Relaxed structures from a DFT study of CH4 adsorbed on Si-terminated C54-TiSi2(111)

They can include metastable forms and reference structures, such as a clean host or a free molecule. Learned potentials proposed many of the starting structures, and made any amorphous part.

A slab (CH4Si48Ti24), relaxed in rev-vdW-DF2 with the first 30 atoms held:
77
Lattice="11.8869 0 0 -3.2621 11.4608 0 0 0 25" pbc="T T F"
Si 0.07 2.651 6
Si 6.014 2.651 6
Si 2.945 6.471 6
Si 8.889 6.471 6
Si -0.123 10.292 6
Si 5.82 10.292 6
Si 3.042 1.896 6.934
Si 8.986 1.896 6.934
Si -0.026 5.716 6.934
Si 5.917 5.716 6.934
Si 2.849 9.536 6.934
Si 8.792 9.536 6.934
Ti 5.072 0.384 7.256
Ti 11.016 0.384 7.256
Ti 2.004 4.204 7.256
Ti 7.947 4.204 7.256
Ti -1.065 8.024 7.256
Ti 4.879 8.024 7.256
Ti -0.968 3.448 8.19
Ti 4.975 3.448 8.19
Ti 1.907 7.269 8.19
Ti 7.85 7.269 8.19
Ti -1.162 11.089 8.19
Ti 4.782 11.089 8.19
Si 1.062 1.936 8.512
Si 7.005 1.936 8.512
Si 3.937 5.757 8.512
Si 9.88 5.757 8.512
Si 0.868 9.577 8.512
Si 6.812 9.577 8.512
Si 3.998 1.211 9.458
Si 9.94 1.212 9.458
Si 0.929 5.031 9.458
Si 6.872 5.031 9.459
Si -2.14 8.852 9.458
Si 3.804 8.852 9.458
Si 2.92 3.453 9.735
Si 8.864 3.453 9.736
Si -0.148 7.273 9.735
Si 5.795 7.273 9.735
Si 2.727 11.093 9.736
Si 8.669 11.093 9.732
Si -0.05 2.703 10.537
Si 5.895 2.703 10.538
Si 2.826 6.523 10.538
Si 8.77 6.523 10.539
Si -0.241 10.344 10.539
Si 5.701 10.344 10.538
Ti 1.992 1.185 11.128
Ti 7.936 1.184 11.128
Ti -1.076 5.005 11.129
Ti 4.867 5.004 11.128
Ti 1.799 8.825 11.127
Ti 7.742 8.825 11.128
Ti 4.924 0.45 11.9
Ti 10.868 0.45 11.897
Ti 1.857 4.271 11.899
Ti 7.8 4.271 11.9
Ti -1.211 8.09 11.9
Ti 4.731 8.091 11.9
Si -2.325 10.393 12.247
Si 3.807 2.752 12.263
Si 9.75 2.752 12.264
Si 0.739 6.572 12.262
Si 6.682 6.572 12.262
Si 3.613 10.392 12.263
Si 0.198 2.61 12.895
Si 6.142 2.608 12.898
Si 3.074 6.428 12.898
Si 9.017 6.429 12.899
Si 0.007 10.246 12.899
Si 5.949 10.247 12.897
H 1.425 0.46 15.557
H -2.604 10.307 15.674
H 11.537 0.322 15.754
C -2.644 11.344 16.027
H -2.524 11.367 17.117

A slab (CH4Si48Ti24), relaxed in rev-vdW-DF2 with the first 30 atoms held:
77
Lattice="11.8869 0 0 -3.2621 11.4608 0 0 0 25" pbc="T T F"
Si 0.07 2.651 6
Si 6.014 2.651 6
Si 2.945 6.471 6
Si 8.889 6.471 6
Si -0.123 10.292 6
Si 5.82 10.292 6
Si 3.042 1.896 6.934
Si 8.986 1.896 6.934
Si -0.026 5.716 6.934
Si 5.917 5.716 6.934
Si 2.849 9.536 6.934
Si 8.792 9.536 6.934
Ti 5.072 0.384 7.256
Ti 11.016 0.384 7.256
Ti 2.004 4.204 7.256
Ti 7.947 4.204 7.256
Ti -1.065 8.024 7.256
Ti 4.879 8.024 7.256
Ti -0.968 3.448 8.19
Ti 4.975 3.448 8.19
Ti 1.907 7.269 8.19
Ti 7.85 7.269 8.19
Ti -1.162 11.089 8.19
Ti 4.782 11.089 8.19
Si 1.062 1.936 8.512
Si 7.005 1.936 8.512
Si 3.937 5.757 8.512
Si 9.88 5.757 8.512
Si 0.868 9.577 8.512
Si 6.812 9.577 8.512
Si 3.997 1.212 9.458
Si 9.941 1.211 9.458
Si 0.929 5.031 9.458
Si 6.872 5.031 9.458
Si -2.14 8.851 9.459
Si 3.804 8.852 9.458
Si 2.92 3.453 9.735
Si 8.864 3.453 9.735
Si -0.148 7.273 9.736
Si 5.795 7.273 9.735
Si 2.727 11.093 9.735
Si 8.67 11.093 9.735
Si -0.049 2.703 10.538
Si 5.895 2.703 10.538
Si 2.825 6.522 10.537
Si 8.769 6.523 10.538
Si -0.243 10.343 10.537
Si 5.701 10.343 10.539
Ti 1.992 1.184 11.128
Ti 7.936 1.184 11.128
Ti -1.076 5.004 11.128
Ti 4.867 5.004 11.128
Ti 1.798 8.824 11.127
Ti 7.742 8.825 11.128
Ti 10.867 0.45 11.9
Ti 4.924 0.451 11.898
Ti 1.856 4.27 11.899
Ti 7.799 4.27 11.9
Ti -1.212 8.091 11.9
Ti 4.732 8.09 11.899
Si 3.806 2.752 12.262
Si 9.75 2.752 12.262
Si 0.738 6.573 12.264
Si 6.682 6.572 12.262
Si -2.332 10.392 12.262
Si 3.612 10.392 12.259
Si 0.198 2.607 12.897
Si 6.142 2.607 12.898
Si 3.074 6.427 12.895
Si 9.017 6.428 12.898
Si 5.947 10.248 12.898
Si 0.004 10.25 12.896
H 1.693 8.547 15.404
H 2.453 10.158 15.581
H 3.436 8.677 15.789
C 2.448 9.126 15.951
H 2.211 9.12 17.022

A slab (CH4Si48Ti24), relaxed in rev-vdW-DF2 with the first 30 atoms held:
77
Lattice="11.8869 0 0 -3.2621 11.4608 0 0 0 25" pbc="T T F"
Si 0.07 2.651 6
Si 6.014 2.651 6
Si 2.945 6.471 6
Si 8.889 6.471 6
Si -0.123 10.292 6
Si 5.82 10.292 6
Si 3.042 1.896 6.934
Si 8.986 1.896 6.934
Si -0.026 5.716 6.934
Si 5.917 5.716 6.934
Si 2.849 9.536 6.934
Si 8.792 9.536 6.934
Ti 5.072 0.384 7.256
Ti 11.016 0.384 7.256
Ti 2.004 4.204 7.256
Ti 7.947 4.204 7.256
Ti -1.065 8.024 7.256
Ti 4.879 8.024 7.256
Ti -0.968 3.448 8.19
Ti 4.975 3.448 8.19
Ti 1.907 7.269 8.19
Ti 7.85 7.269 8.19
Ti -1.162 11.089 8.19
Ti 4.782 11.089 8.19
Si 1.062 1.936 8.512
Si 7.005 1.936 8.512
Si 3.937 5.757 8.512
Si 9.88 5.757 8.512
Si 0.868 9.577 8.512
Si 6.812 9.577 8.512
Si 3.998 1.211 9.458
Si 9.941 1.211 9.458
Si 0.929 5.031 9.458
Si 6.872 5.031 9.458
Si -2.14 8.851 9.458
Si 3.804 8.852 9.458
Si 2.92 3.453 9.735
Si 8.864 3.453 9.735
Si -0.148 7.272 9.735
Si 5.795 7.273 9.735
Si 2.726 11.093 9.735
Si 8.67 11.093 9.735
Si -0.049 2.703 10.538
Si 5.895 2.703 10.538
Si 2.825 6.522 10.538
Si 8.769 6.523 10.538
Si -0.243 10.343 10.537
Si 5.701 10.343 10.539
Ti 1.992 1.184 11.128
Ti 7.936 1.184 11.127
Ti -1.076 5.004 11.128
Ti 4.867 5.004 11.128
Ti 1.798 8.824 11.126
Ti 7.742 8.825 11.128
Ti 10.867 0.45 11.9
Ti 4.924 0.451 11.899
Ti 1.856 4.271 11.9
Ti 7.8 4.27 11.9
Ti -1.212 8.091 11.899
Ti 4.732 8.09 11.899
Si 3.806 2.752 12.262
Si 9.75 2.752 12.262
Si 0.738 6.573 12.262
Si 6.682 6.572 12.262
Si -2.331 10.392 12.262
Si 3.613 10.392 12.258
Si 0.198 2.607 12.897
Si 6.141 2.607 12.898
Si 3.073 6.43 12.896
Si 9.017 6.428 12.898
Si 0.004 10.25 12.896
Si 5.948 10.247 12.898
H 2.619 9.343 15.271
H 1.243 8.208 15.415
C 1.988 8.787 15.976
H 2.612 8.106 16.567
H 1.478 9.491 16.645

A slab (CH4Si48Ti24), relaxed in rev-vdW-DF2 with the first 30 atoms held:
77
Lattice="11.8869 0 0 -3.2621 11.4608 0 0 0 25" pbc="T T F"
Si 0.07 2.651 6
Si 6.014 2.651 6
Si 2.945 6.471 6
Si 8.889 6.471 6
Si -0.123 10.292 6
Si 5.82 10.292 6
Si 3.042 1.896 6.934
Si 8.986 1.896 6.934
Si -0.026 5.716 6.934
Si 5.917 5.716 6.934
Si 2.849 9.536 6.934
Si 8.792 9.536 6.934
Ti 5.072 0.384 7.256
Ti 11.016 0.384 7.256
Ti 2.004 4.204 7.256
Ti 7.947 4.204 7.256
Ti -1.065 8.024 7.256
Ti 4.879 8.024 7.256
Ti -0.968 3.448 8.19
Ti 4.975 3.448 8.19
Ti 1.907 7.269 8.19
Ti 7.85 7.269 8.19
Ti -1.162 11.089 8.19
Ti 4.782 11.089 8.19
Si 1.062 1.936 8.512
Si 7.005 1.936 8.512
Si 3.937 5.757 8.512
Si 9.88 5.757 8.512
Si 0.868 9.577 8.512
Si 6.812 9.577 8.512
Si 3.997 1.211 9.458
Si 9.941 1.211 9.458
Si 0.929 5.032 9.458
Si 6.872 5.031 9.458
Si -2.14 8.851 9.458
Si 3.804 8.851 9.458
Si 2.92 3.453 9.735
Si 8.863 3.453 9.735
Si -0.149 7.273 9.735
Si 5.795 7.273 9.735
Si 2.727 11.093 9.735
Si 8.67 11.093 9.735
Si -0.049 2.703 10.537
Si 5.894 2.703 10.539
Si 2.826 6.523 10.538
Si 8.769 6.523 10.538
Si -0.243 10.342 10.537
Si 5.701 10.343 10.538
Ti 1.992 1.184 11.126
Ti 7.935 1.184 11.128
Ti -1.077 5.004 11.128
Ti 4.867 5.004 11.128
Ti 1.798 8.825 11.128
Ti 7.742 8.825 11.128
Ti 4.925 0.45 11.899
Ti 10.868 0.45 11.899
Ti 1.856 4.271 11.899
Ti 7.799 4.27 11.9
Ti -1.213 8.091 11.9
Ti 4.731 8.09 11.9
Si 3.806 2.752 12.259
Si 9.749 2.752 12.262
Si 0.738 6.572 12.262
Si 6.682 6.572 12.262
Si -2.33 10.393 12.262
Si 3.613 10.392 12.262
Si 0.198 2.609 12.896
Si 6.141 2.607 12.898
Si 3.073 6.427 12.898
Si 9.017 6.428 12.897
Si 0.005 10.25 12.896
Si 5.948 10.248 12.898
H 2.735 1.708 15.308
H 1.393 0.528 15.404
C 2.17 1.049 15.979
H 2.849 0.313 16.425
H 1.702 1.645 16.771

A slab (CH4Si48Ti24), relaxed in rev-vdW-DF2 with the first 30 atoms held:
77
Lattice="11.8869 0 0 -3.2621 11.4608 0 0 0 25" pbc="T T F"
Si 0.07 2.651 6
Si 6.014 2.651 6
Si 2.945 6.471 6
Si 8.889 6.471 6
Si -0.123 10.292 6
Si 5.82 10.292 6
Si 3.042 1.896 6.934
Si 8.986 1.896 6.934
Si -0.026 5.716 6.934
Si 5.917 5.716 6.934
Si 2.849 9.536 6.934
Si 8.792 9.536 6.934
Ti 5.072 0.384 7.256
Ti 11.016 0.384 7.256
Ti 2.004 4.204 7.256
Ti 7.947 4.204 7.256
Ti -1.065 8.024 7.256
Ti 4.879 8.024 7.256
Ti -0.968 3.448 8.19
Ti 4.975 3.448 8.19
Ti 1.907 7.269 8.19
Ti 7.85 7.269 8.19
Ti -1.162 11.089 8.19
Ti 4.782 11.089 8.19
Si 1.062 1.936 8.512
Si 7.005 1.936 8.512
Si 3.937 5.757 8.512
Si 9.88 5.757 8.512
Si 0.868 9.577 8.512
Si 6.812 9.577 8.512
Si 3.997 1.212 9.458
Si 9.941 1.211 9.458
Si 0.929 5.031 9.458
Si 6.872 5.031 9.458
Si -2.14 8.851 9.459
Si 3.804 8.852 9.458
Si 2.92 3.453 9.735
Si 8.864 3.453 9.735
Si -0.148 7.273 9.736
Si 5.795 7.273 9.735
Si 2.727 11.093 9.735
Si 8.67 11.093 9.735
Si -0.049 2.703 10.538
Si 5.895 2.703 10.538
Si 2.825 6.522 10.537
Si 8.769 6.523 10.538
Si -0.243 10.343 10.537
Si 5.701 10.343 10.539
Ti 1.992 1.184 11.128
Ti 7.935 1.184 11.128
Ti -1.076 5.004 11.128
Ti 4.867 5.004 11.128
Ti 1.798 8.824 11.127
Ti 7.742 8.825 11.128
Ti 10.867 0.45 11.9
Ti 4.924 0.451 11.898
Ti 1.856 4.27 11.899
Ti 7.799 4.27 11.9
Ti -1.212 8.091 11.9
Ti 4.732 8.091 11.899
Si 3.806 2.752 12.262
Si 9.75 2.752 12.262
Si 0.738 6.573 12.264
Si 6.682 6.572 12.262
Si -2.331 10.392 12.262
Si 3.612 10.392 12.258
Si 0.198 2.607 12.897
Si 6.142 2.607 12.898
Si 3.074 6.428 12.895
Si 9.017 6.428 12.898
Si 0.004 10.25 12.896
Si 5.947 10.248 12.898
H 1.693 8.532 15.422
H 2.522 10.115 15.532
H 3.435 8.604 15.83
C 2.466 9.103 15.953
H 2.213 9.162 17.018
